Relaxed structures: TiN(001) on YF3(111) (β-YF3 structure)

The metal film is strained to fit the substrate, and the learned potential PET-MAD placed it. DFT then relaxed the substrate's upper half and the film's two nearest planes, with the rest of the film rigid.

The substrate's slab alone (72 F and 24 Y atoms), relaxed in r2SCAN+rVV10:
96
Lattice="-5.2555 7.7232 0 -10.1588 -7.7232 0 0 0 28.5282" pbc="T T F"
F -11.146 -0.928 5.5
F -3.439 -0.928 5.5
F -9.105 -6.395 5.818
F -6.653 1.328 5.818
F -11.129 -4.061 6.091
F -13.343 -2.385 6.112
F -5.636 -2.385 6.112
F -8.677 3.662 6.091
Y -13.104 -0.273 6.529
Y -5.397 -0.273 6.529
F -11.274 1.261 6.56
F -3.567 1.261 6.56
F -7.544 -4.262 6.693
F -5.092 3.461 6.693
Y -9.705 -0.399 7.004
Y -1.998 -0.399 7.004
Y -10.638 3.373 7.166
Y -2.931 3.373 7.166
F -7.478 -0.768 7.369
F -8.939 1.601 7.388
F -1.232 1.601 7.388
F -5.026 6.955 7.369
Y -9.539 -4.764 7.475
Y -7.087 2.959 7.475
F -9.298 -2.45 7.773
F -6.847 5.274 7.773
F -11.646 -0.984 8.098
F -3.939 -0.984 8.098
F -13.403 1.221 8.188
F -5.696 1.221 8.188
F -11.407 -3.741 8.595
F -8.955 3.982 8.595
F -6.049 -2.798 8.676
F -3.597 4.926 8.676
F -9.341 -0.24 9.17
F -1.634 -0.24 9.17
F -10.995 2.166 9.217
F -3.288 2.166 9.217
F -8.197 -4.175 9.325
F -5.745 3.548 9.325
Y -7.916 -1.936 9.659
Y -5.464 5.787 9.659
F -10.079 -5.865 9.787
F -7.628 1.859 9.787
F -13.772 -0.612 9.885
F -6.065 -0.612 9.885
Y -12.077 -2.146 10.059
Y -4.37 -2.146 10.059
Y -13.177 1.575 10.397
Y -5.443 1.557 10.373
F -3.772 0.036 10.477
F -11.45 0.04 10.623
F -9.889 -2.373 10.69
F -7.417 5.313 10.677
Y -9.57 1.38 10.825
Y -1.895 1.386 10.78
F -9.309 3.575 11.132
F -11.742 -4.102 11.162
F -6.524 -2.793 11.264
F -8.1 -0.342 11.287
F -0.426 -0.319 11.337
F -4.062 4.97 11.287
F -3.768 2.283 11.726
F -6.132 3.192 11.824
F -8.604 -4.517 11.869
F -11.494 2.174 11.853
F -11.894 -1.78 12.263
F -4.099 -1.835 12.293
F -5.707 0.413 12.412
F -13.631 0.55 12.423
F -2.459 0.166 12.625
F -8.124 1.855 12.665
F -10.804 -5.747 12.798
Y -10.448 -3.475 13.024
F -9.919 0.258 13.03
Y -7.992 4.139 12.99
F -8.546 -2.159 13.109
F -5.935 5.529 13.215
Y -6.904 -3.932 13.304
Y -4.485 3.698 13.271
Y -7.613 -0.189 13.441
Y -0.363 -0.066 13.572
F -10 3.536 13.702
F -12.552 -3.73 13.805
Y -11.975 -0.168 13.76
F -6.189 -1.901 13.92
Y -4.133 -0.303 14.039
F -4.068 1.848 14.317
F -6.411 3.371 14.342
F -8.909 -4.248 14.387
F -12.035 1.842 14.476
F -3.182 -2.163 14.623
F -10.809 -1.796 14.581
F -13.943 -0.82 14.578
F -1.899 0.112 15.012
F -6.168 0.295 14.973

The substrate's slab alone (72 F and 24 Y atoms), relaxed in r2SCAN+rVV10:
96
Lattice="-5.2555 7.7232 0 -10.1588 -7.7232 0 0 0 28.5282" pbc="T T F"
F -11.146 -0.928 5.5
F -3.439 -0.928 5.5
F -9.105 -6.395 5.818
F -6.653 1.328 5.818
F -11.129 -4.061 6.091
F -13.343 -2.385 6.112
F -5.636 -2.385 6.112
F -8.677 3.662 6.091
Y -13.104 -0.273 6.529
Y -5.397 -0.273 6.529
F -11.274 1.261 6.56
F -3.567 1.261 6.56
F -7.544 -4.262 6.693
F -5.092 3.461 6.693
Y -9.705 -0.399 7.004
Y -1.998 -0.399 7.004
Y -10.638 3.373 7.166
Y -2.931 3.373 7.166
F -7.478 -0.768 7.369
F -8.939 1.601 7.388
F -1.232 1.601 7.388
F -5.026 6.955 7.369
Y -9.539 -4.764 7.475
Y -7.087 2.959 7.475
F -9.298 -2.45 7.773
F -6.847 5.274 7.773
F -11.646 -0.984 8.098
F -3.939 -0.984 8.098
F -13.403 1.221 8.188
F -5.696 1.221 8.188
F -11.407 -3.741 8.595
F -8.955 3.982 8.595
F -6.049 -2.798 8.676
F -3.597 4.926 8.676
F -9.341 -0.24 9.17
F -1.634 -0.24 9.17
F -10.995 2.166 9.217
F -3.288 2.166 9.217
F -8.197 -4.175 9.325
F -5.745 3.548 9.325
Y -7.916 -1.936 9.659
Y -5.464 5.787 9.659
F -10.079 -5.865 9.787
F -7.628 1.859 9.787
F -13.772 -0.612 9.885
F -6.065 -0.612 9.885
Y -12.077 -2.146 10.059
Y -4.37 -2.146 10.059
Y -13.149 1.579 10.375
Y -5.442 1.579 10.375
F -9.881 -2.406 10.629
F -11.444 0.038 10.596
F -3.737 0.038 10.596
F -7.43 5.317 10.629
Y -9.588 1.395 10.816
Y -1.881 1.395 10.816
F -11.743 -4.125 11.156
F -9.292 3.598 11.156
F -6.513 -2.778 11.255
F -8.176 -0.336 11.299
F -0.469 -0.336 11.299
F -4.062 4.945 11.255
F -11.471 2.236 11.784
F -3.764 2.236 11.784
F -8.578 -4.555 11.873
F -6.126 3.168 11.873
F -11.803 -1.816 12.283
F -4.096 -1.816 12.283
F -13.577 0.418 12.361
F -5.87 0.418 12.361
F -10.672 -5.844 12.712
F -8.221 1.879 12.712
Y -10.433 -3.54 13.036
Y -7.981 4.183 13.036
F -8.586 -2.186 13.073
F -10.035 0.195 13.118
F -2.328 0.195 13.118
F -6.135 5.537 13.073
Y -6.887 -3.958 13.304
Y -4.436 3.765 13.304
Y -7.808 -0.182 13.453
Y -5.356 7.541 13.453
F -12.433 -4.046 13.788
F -9.982 3.678 13.788
F -13.95 -1.842 13.887
F -6.243 -1.842 13.887
Y -12.12 -0.302 13.922
Y -4.413 -0.302 13.922
F -8.836 -4.238 14.4
F -11.884 1.807 14.356
F -4.177 1.807 14.356
F -6.385 3.485 14.4
F -10.876 -1.908 14.663
F -3.169 -1.908 14.663
F -14.076 0.343 14.961
F -6.369 0.343 14.961

The strained film alone (52 N and 52 Ti atoms), relaxed in r2SCAN+rVV10:
104
Lattice="-5.2555 7.7232 0 -10.1588 -7.7232 0 0 0 28.5282" pbc="T T F"
N -10.14 -5.107 17.152
N -12.538 -3.325 17.152
N -8.2 -2.731 17.152
N -3.861 -2.137 17.152
N -10.598 -0.949 17.152
N -6.26 -0.354 17.152
N -1.921 0.24 17.152
N -12.997 0.834 17.152
N -8.658 1.428 17.152
N -4.32 2.022 17.152
N -11.057 3.21 17.152
N -6.718 3.804 17.152
N -4.778 6.181 17.152
Ti -9.91 -7.187 17.302
Ti -7.97 -4.81 17.302
Ti -10.369 -3.028 17.302
Ti -6.03 -2.434 17.302
Ti -12.767 -1.246 17.302
Ti -8.429 -0.652 17.302
Ti -4.09 -0.058 17.302
Ti -10.827 1.131 17.302
Ti -6.489 1.725 17.302
Ti -2.15 2.319 17.302
Ti -8.887 3.507 17.302
Ti -4.549 4.101 17.302
Ti -6.947 5.883 17.302
N -9.91 -7.186 19.281
Ti -10.139 -5.107 19.301
N -7.97 -4.81 19.281
Ti -12.538 -3.325 19.301
N -10.369 -3.028 19.281
Ti -8.2 -2.731 19.301
N -6.03 -2.434 19.281
Ti -3.861 -2.137 19.301
N -12.767 -1.246 19.281
Ti -10.598 -0.948 19.301
N -8.429 -0.651 19.281
Ti -6.259 -0.354 19.301
N -4.09 -0.057 19.281
Ti -1.921 0.24 19.301
Ti -12.997 0.834 19.301
N -10.827 1.131 19.281
Ti -8.658 1.428 19.301
N -6.489 1.725 19.281
Ti -4.319 2.022 19.301
N -2.15 2.319 19.281
Ti -11.056 3.21 19.301
N -8.887 3.507 19.281
Ti -6.718 3.804 19.301
N -4.549 4.101 19.281
N -6.947 5.884 19.281
Ti -4.778 6.181 19.301
Ti -9.911 -7.187 21.399
N -10.141 -5.108 21.399
Ti -7.971 -4.81 21.399
N -12.539 -3.325 21.399
Ti -10.37 -3.028 21.399
N -8.2 -2.731 21.399
Ti -6.031 -2.434 21.399
N -3.862 -2.137 21.399
Ti -12.768 -1.246 21.399
N -10.599 -0.949 21.399
Ti -8.43 -0.652 21.399
N -6.26 -0.355 21.399
Ti -4.091 -0.058 21.399
N -1.922 0.239 21.399
N -12.998 0.833 21.399
Ti -10.828 1.13 21.399
N -8.659 1.428 21.399
Ti -6.49 1.725 21.399
N -4.32 2.022 21.399
Ti -2.151 2.319 21.399
N -11.058 3.21 21.399
Ti -8.888 3.507 21.399
N -6.719 3.804 21.399
Ti -4.55 4.101 21.399
Ti -6.948 5.883 21.399
N -4.779 6.18 21.399
N -9.911 -7.187 23.511
Ti -10.14 -5.108 23.511
N -7.971 -4.81 23.511
Ti -12.539 -3.325 23.511
N -10.37 -3.028 23.511
Ti -8.201 -2.731 23.511
N -6.031 -2.434 23.511
Ti -3.862 -2.137 23.511
N -12.768 -1.246 23.511
Ti -10.599 -0.949 23.511
N -8.43 -0.652 23.511
Ti -6.26 -0.355 23.511
N -4.091 -0.058 23.511
Ti -1.922 0.239 23.511
Ti -12.998 0.833 23.511
N -10.828 1.13 23.511
Ti -8.659 1.428 23.511
N -6.49 1.725 23.511
Ti -4.32 2.022 23.511
N -2.151 2.319 23.511
Ti -11.057 3.21 23.511
N -8.888 3.507 23.511
Ti -6.719 3.804 23.511
N -4.55 4.101 23.511
N -6.948 5.883 23.511
Ti -4.779 6.18 23.511
